Relaxed surfaces of RhSm2Ca5 (Cmcm)

Miller indices refer to the conventional cell with roughly a = 5.5 Å, b = 38.4 Å, c = 5.5 Å. A slab's termination, or an adsorbate's site, needn't be the most stable one. Unless it was free, the lattice is the bulk crystal's, which may come from another functional.

A (010) slab (10 Ca, 2 Rh and 4 Sm atoms), relaxed in PBEsol with the first 7 atoms held:
16
Lattice="5.451 0 0 0 5.51 0 0 0 31.9852" pbc="T T F"
Sm 2.725 4.132 13.237
Sm 0 1.377 13.271
Rh 0 4.132 13.396
Ca 2.725 1.377 15.971
Ca 0 4.132 16.151
Ca 0 1.377 18.829
Ca 2.725 4.132 18.831
Ca 0 1.377 7.796
Ca 2.725 4.132 8.103
Rh 0 1.377 10.489
Sm 2.725 1.377 10.635
Sm 0 4.132 10.616
Ca 2.725 1.377 21.548
Ca 0 4.132 21.533
Ca 0 1.377 24.18
Ca 2.725 4.132 24.183

A (010) slab (10 Ca, 2 Rh and 4 Sm atoms), relaxed in PBEsol with the first 8 atoms held:
16
Lattice="5.451 0 0 0 5.51 0 0 0 31.9693" pbc="T T F"
Ca 2.725 1.377 13.138
Ca 0 4.132 13.317
Rh 2.725 1.377 15.892
Sm 2.725 4.132 16.018
Sm 0 1.377 16.051
Sm 0 4.132 18.645
Sm 2.725 1.377 18.679
Rh 2.725 4.132 18.804
Ca 2.725 1.377 7.84
Ca 0 4.132 7.815
Ca 0 1.377 10.467
Ca 2.725 4.132 10.469
Ca 0 1.377 21.378
Ca 2.725 4.132 21.546
Ca 2.725 1.377 24.141
Ca 0 4.132 24.142

A (001) slab (20 Ca, 4 Rh and 8 Sm atoms), relaxed in PBEsol:
32
Lattice="5.451 0 0 -2.7255 19.2034 0 0 0 23.725" pbc="T T F"
Rh 0.003 1.34 7.637
Ca 0.002 4.099 7.702
Ca 0 9.619 7.829
Ca 2.725 12.374 7.827
Sm 2.729 1.261 7.858
Ca 2.726 6.898 7.86
Sm 2.726 17.866 7.907
Ca 0 15.178 7.956
Sm 0.002 1.371 10.363
Ca 2.727 4.052 10.495
Ca 0 6.874 10.469
Ca 2.726 9.626 10.492
Ca 0 12.309 10.523
Ca 2.725 15.023 10.535
Rh 2.723 17.795 10.577
Sm -0.002 17.912 10.578
Sm 2.727 1.292 13.147
Rh 0.002 1.408 13.148
Ca 0.001 4.181 13.19
Ca 2.726 6.894 13.202
Ca 0 9.577 13.233
Ca -0.002 15.152 13.23
Ca 2.725 12.329 13.256
Sm 2.724 17.832 13.362
Sm -0.001 1.337 15.818
Ca 2.726 4.025 15.769
Ca 0 6.829 15.898
Ca 2.725 9.584 15.896
Ca -0.001 12.306 15.865
Sm -0.003 17.942 15.867
Ca 2.723 15.104 16.023
Rh 2.722 17.863 16.088

A (151) slab (30 Ca, 6 Rh and 12 Sm atoms), relaxed in PBEsol with the first 16 atoms held:
48
Lattice="7.7507 0 0 1.8334 21.5087 0 0 0 25.3081" pbc="T T F"
Sm 0.896 1.867 11.19
Sm 4.771 1.896 11.205
Ca 4.688 19.931 11.623
Ca 8.563 20.091 11.703
Ca 2.771 16.665 12.145
Ca 6.646 16.668 12.146
Rh 0.896 4.354 12.445
Ca 4.729 13.358 12.647
Ca 8.605 13.387 12.661
Rh 2.854 0.882 12.863
Ca 2.813 10.08 13.163
Ca 6.688 10.077 13.162
Ca 4.771 6.654 13.605
Ca 0.896 6.813 13.685
Sm 6.73 3.34 14.103
Sm 2.854 3.37 14.118
Sm 4.701 4.084 7.966
Ca 6.713 0.411 8.192
Sm 1.026 4.144 8.166
Ca 2.834 0.621 8.374
Rh 2.946 6.052 8.595
Ca 2.745 18.495 8.76
Ca 6.642 18.492 8.771
Ca 4.716 15.108 9.304
Ca 8.592 15.088 9.288
Rh 6.677 2.884 9.369
Ca 1.059 7.918 9.83
Ca 4.727 8.071 9.788
Ca 2.804 11.675 9.802
Ca 6.691 11.677 9.809
Sm 3.042 4.958 10.938
Sm 6.646 5.139 10.884
Sm 4.854 0.097 14.424
Sm 0.708 0.278 14.37
Ca 2.779 15.07 15.506
Ca 6.643 15.068 15.499
Ca 8.607 18.674 15.52
Ca 4.525 18.827 15.478
Rh 4.824 2.353 15.939
Ca 8.618 11.637 16.004
Ca 4.743 11.657 16.02
Ca 2.838 8.249 16.548
Ca 6.692 8.253 16.537
Rh 2.638 20.693 16.713
Ca 0.916 4.616 16.934
Sm 2.725 1.093 17.142
Ca 4.788 4.825 17.116
Sm 6.8 1.152 17.342

A (061) slab (30 Ca, 6 Rh and 12 Sm atoms), relaxed in PBEsol:
48
Lattice="5.451 0 0 -2.7255 25.3379 0 0 0 27.636" pbc="T T F"
Ca 0.001 2.126 8.016
Sm 2.725 23.238 8.094
Ca 0.001 6.108 8.199
Ca 0 10.15 8.349
Ca 0 14.177 8.951
Ca 0.001 18.328 9.433
Rh 0 0.028 9.737
Rh 2.725 21.186 9.685
Sm 2.726 0.022 9.919
Ca 2.726 3.938 10.146
Ca 2.726 7.994 10.078
Sm 0 21.732 10.087
Ca 2.726 11.941 10.473
Ca 2.726 15.815 11.091
Sm 2.725 23.336 11.692
Sm 0 1.827 11.904
Ca 0.001 5.86 11.924
Ca 2.725 19.568 11.878
Ca 0 9.776 12.049
Ca 0 13.614 12.696
Ca 0 17.459 13.314
Sm -0.001 25.222 13.666
Rh 0 3.813 13.819
Ca -0.001 21.398 13.775
Rh 2.725 25.12 13.817
Ca 2.726 7.535 13.861
Sm 2.726 3.71 13.97
Ca 2.726 11.474 14.322
Ca 2.725 15.318 14.94
Ca 2.725 19.157 15.587
Sm 0 1.768 15.732
Ca 2.725 23.072 15.712
Ca 0 9.364 15.758
Sm 0 5.597 15.944
Ca 0 13.117 16.545
Ca 0 16.992 17.163
Sm 2.726 7.201 17.549
Ca -0.001 24.995 17.49
Ca -0.001 20.939 17.558
Sm 2.725 3.572 17.717
Rh 0 3.567 17.899
Rh 0.001 7.747 17.951
Ca 2.725 10.605 18.203
Ca 2.725 14.756 18.685
Ca 2.725 18.783 19.287
Ca 2.725 22.825 19.437
Sm 0 5.695 19.542
Ca -0.001 1.469 19.62
